Relaxed surfaces of ZrSc2Ge3 (Cmcm)

Miller indices refer to the conventional cell with roughly a = 11.8 Å, b = 10.1 Å, c = 3.8 Å. A slab's termination, or an adsorbate's site, needn't be the most stable one. Unless it was free, the lattice is the bulk crystal's, which may come from another functional.

A (010) slab (18 Ge, 12 Sc and 6 Zr atoms), relaxed in r2SCAN:
36
Lattice="3.8157 0 0 0 11.8192 0 0 0 27.8477" pbc="T T F"
Sc 2.862 3.91 7.635
Sc 2.862 7.909 7.635
Zr 2.862 0 7.666
Ge 0.954 1.956 7.751
Ge 0.954 9.864 7.751
Ge 0.954 5.91 7.862
Ge 2.862 1.982 9.822
Ge 2.862 5.91 9.785
Ge 2.862 9.837 9.822
Zr 0.954 0 10.222
Sc 0.954 3.93 10.249
Sc 0.954 7.889 10.249
Zr 2.862 5.91 12.547
Sc 2.862 1.982 12.556
Sc 2.862 9.838 12.556
Ge 0.954 0 13.026
Ge 0.954 3.939 12.994
Ge 0.954 7.881 12.994
Ge 2.862 0 14.822
Ge 2.862 3.939 14.853
Ge 2.862 7.881 14.853
Sc 0.954 1.982 15.292
Zr 0.954 5.91 15.301
Sc 0.954 9.838 15.292
Zr 2.862 0 17.626
Sc 2.862 3.93 17.599
Sc 2.862 7.889 17.599
Ge 0.954 1.982 18.026
Ge 0.954 9.837 18.026
Ge 0.954 5.91 18.063
Ge 2.862 5.91 19.986
Ge 2.862 1.956 20.096
Ge 2.862 9.864 20.096
Zr 0.954 0 20.182
Sc 0.954 3.91 20.213
Sc 0.954 7.909 20.213

A (311) slab (24 Ge, 16 Sc and 8 Zr atoms), relaxed in r2SCAN:
48
Lattice="8.6568 0 0 -4.1993 9.9373 0 0 0 23.787" pbc="T T F"
Ge 0.344 0.391 7.399
Ge 4.643 3.672 7.418
Ge 0.374 6.964 7.418
Sc 2.9 8.28 7.745
Zr 2.809 1.672 7.798
Sc -1.476 4.982 7.753
Ge 0.237 2.842 7.993
Ge 4.572 6.136 8.077
Ge 0.334 9.447 8.057
Sc 6.376 1.641 8.242
Zr 2.111 4.907 8.308
Sc -2.17 8.219 8.26
Sc 0.203 0.513 10.226
Ge 2.11 2.544 10.236
Ge -2.179 5.851 10.21
Sc 0.299 7.134 10.248
Ge 2.17 9.197 10.183
Zr 4.574 3.836 10.26
Sc 3.732 0.414 10.826
Sc -0.538 3.738 10.834
Zr 3.807 7.051 10.819
Ge 6.209 1.721 10.998
Ge 1.887 5.055 11.011
Ge -2.387 8.352 10.98
Ge -0.575 1.397 12.789
Ge 3.822 4.703 12.807
Ge -0.452 8 12.776
Sc 1.902 2.704 12.961
Zr -2.372 6.005 12.968
Sc 1.973 9.318 12.953
Sc 1.136 5.921 13.539
Zr -3.14 9.22 13.527
Ge 3.524 0.574 13.551
Sc 5.431 2.605 13.561
Ge -0.735 3.859 13.604
Ge 3.614 7.204 13.577
Sc 7.915 1.477 15.545
Sc 3.605 4.836 15.527
Zr -0.676 8.148 15.479
Ge 1.1 3.608 15.73
Ge 5.519 6.92 15.71
Ge 5.397 0.276 15.794
Zr 2.825 1.447 15.989
Sc -1.465 4.775 16.042
Sc 2.911 8.073 16.034
Ge 5.29 2.727 16.388
Ge 1.061 6.091 16.369
Ge -3.209 9.384 16.369

A (301) slab (48 Ge, 32 Sc and 16 Zr atoms), relaxed in r2SCAN:
96
Lattice="10.0908 0 0 0 16.454 0 0 0 24.6063" pbc="T T F"
Ge 0.832 0.532 7.435
Ge 4.213 8.759 7.435
Ge 4.189 3.202 7.476
Ge 0.856 5.944 7.456
Ge 0.856 11.429 7.476
Ge 4.189 14.171 7.456
Sc 3.587 0.534 7.7
Zr 1.443 3.278 7.726
Sc 3.588 6.018 7.689
Sc 1.458 8.761 7.7
Zr 3.603 11.505 7.726
Sc 1.458 14.245 7.689
Ge 9.154 1.918 8.55
Ge 5.947 4.665 8.583
Ge 9.169 7.37 8.585
Ge 5.983 10.145 8.55
Ge 9.189 12.892 8.583
Ge 5.968 15.597 8.585
Sc 6.382 1.91 8.898
Zr 8.758 4.652 8.891
Sc 6.423 7.41 8.893
Sc 8.755 10.137 8.898
Zr 6.378 12.879 8.891
Sc 8.713 15.637 8.893
Sc 1.384 0.488 10.257
Ge 4.113 0.469 10.345
Sc 3.645 3.22 10.281
Zr 1.384 5.963 10.269
Ge 4.161 5.952 10.333
Ge 0.933 8.696 10.345
Sc 3.661 8.715 10.257
Sc 1.401 11.447 10.281
Ge 0.884 14.179 10.333
Zr 3.661 14.19 10.269
Ge 0.916 3.218 10.356
Ge 4.129 11.445 10.356
Sc 8.716 1.8 11.526
Sc 6.416 4.544 11.526
Zr 8.707 7.274 11.536
Sc 6.42 10.027 11.526
Sc 8.72 12.771 11.526
Zr 6.43 15.501 11.536
Ge 5.965 1.811 11.588
Ge 9.134 4.545 11.595
Ge 5.952 7.309 11.59
Ge 9.171 10.038 11.588
Ge 6.002 12.772 11.595
Ge 9.184 15.536 11.59
Ge 0.907 0.392 13.016
Ge 4.089 3.156 13.011
Ge 0.919 5.89 13.018
Ge 4.139 8.619 13.016
Ge 0.957 11.383 13.011
Ge 4.126 14.117 13.018
Zr 3.661 0.427 13.071
Sc 1.371 3.157 13.08
Sc 3.67 5.901 13.08
Zr 1.384 8.654 13.071
Sc 3.675 11.384 13.08
Sc 1.375 14.128 13.08
Zr 6.43 1.738 14.337
Ge 9.206 1.749 14.273
Ge 5.962 4.483 14.25
Sc 8.69 4.481 14.325
Sc 6.43 7.212 14.349
Ge 9.158 7.232 14.261
Ge 5.93 9.976 14.273
Zr 8.707 9.965 14.337
Sc 6.446 12.708 14.325
Ge 9.175 12.71 14.25
Sc 8.707 15.439 14.349
Ge 5.978 15.459 14.261
Sc 1.378 0.291 15.713
Zr 3.712 3.049 15.716
Sc 1.336 5.791 15.708
Sc 3.668 8.517 15.713
Zr 1.333 11.276 15.716
Sc 3.709 14.018 15.708
Ge 4.123 0.331 16.021
Ge 0.901 3.036 16.023
Ge 0.922 8.558 16.021
Ge 4.144 11.263 16.023
Ge 4.108 5.783 16.056
Ge 0.937 14.01 16.056
Sc 8.633 1.682 16.918
Zr 6.488 4.423 16.881
Sc 8.633 7.167 16.906
Sc 6.503 9.909 16.918
Zr 8.648 12.65 16.881
Sc 6.503 15.394 16.906
Ge 9.235 4.498 17.13
Ge 5.901 12.725 17.13
Ge 5.902 1.757 17.15
Ge 5.878 7.169 17.171
Ge 9.235 9.984 17.15
Ge 9.259 15.396 17.171

A (201) slab (24 Ge, 16 Sc and 8 Zr atoms), relaxed in r2SCAN with the first 20 atoms held:
48
Lattice="8.6568 0 0 -2.7755 8.1998 0 0 0 27.2932" pbc="T T F"
Ge 5.676 0.992 11.246
Sc 1.31 6.963 11.25
Zr 3.228 2.197 11.779
Ge -1.161 8.147 11.779
Sc -0.299 1.908 12.308
Ge 1.302 4.129 12.312
Ge 5.92 3.109 12.849
Sc -1.136 5.33 12.853
Zr 3.994 5.041 13.382
Ge 5.608 7.291 13.382
Sc 5.912 0.275 13.911
Ge 1.547 6.246 13.915
Ge 3.994 2.198 14.451
Sc -0.372 8.17 14.456
Ge -0.068 1.154 14.985
Zr 1.546 3.404 14.985
Sc 6.676 3.115 15.514
Ge -0.38 5.335 15.518
Ge 4.239 4.315 16.054
Sc 5.839 6.536 16.058
Ge 4.847 3.588 7.463
Sc 6.333 5.982 7.727
Ge 4.631 8.076 7.931
Sc 3.046 5.777 8.192
Ge 0.428 6.81 8.372
Zr 4.905 1.011 8.616
Ge 2.902 2.975 8.896
Sc 1.383 0.658 9.139
Ge 7.561 1.874 9.487
Sc 0.511 4.142 9.697
Zr 5.64 3.818 10.167
Ge -1.353 6.064 10.2
Sc 4.808 7.252 10.706
Ge 3.219 5.018 10.757
Ge 6.714 0.334 16.529
Zr 2.308 6.26 16.585
Sc 4.252 1.478 17.102
Ge -0.172 7.486 17.079
Sc 0.742 1.186 17.622
Ge 2.307 3.439 17.803
Zr -0.12 4.673 18.138
Ge 6.991 2.333 18.459
Sc 4.975 4.303 18.734
Ge -1.917 6.693 18.935
Sc 4.063 7.716 19.095
Ge 2.465 5.483 19.36
Zr 0.78 7.531 19.545
Ge 5.019 1.632 19.808
